Relaxed structures from a DFT study of the gas-phase abstraction TiCl4 + CH3 → TiCl3 + CH3Cl

They can include metastable forms and fragments. Learned potentials proposed many of the starting structures.

The products' complex (1 C, 4 Cl, 3 H and 1 Ti atoms, doublet), relaxed in ωB97X-D3(BJ):
9
pbc="F F F"
Ti 0.125 -1.674 -0.056
Cl -1.475 -3.22 0.184
Cl 0.856 -1.307 -2.122
Cl -1.291 0.316 0.182
Cl 1.436 -1.342 1.708
C -0.077 1.628 0.044
H 0.636 1.502 0.867
H -0.623 2.575 0.123
H 0.412 1.522 -0.931

The reactants' complex (1 C, 4 Cl, 3 H and 1 Ti atoms, doublet), relaxed in ωB97X-D3(BJ):
9
pbc="F F F"
Ti -0.718 0.819 -0.62
Cl 0.224 -0.32 -2.212
Cl 0.619 2.107 0.508
Cl -1.959 2.222 -1.698
Cl -2.154 -0.286 0.58
C 0.945 -1.077 0.816
H 0.677 -0.736 1.818
H 1.895 -0.751 0.386
H 0.471 -1.978 0.422
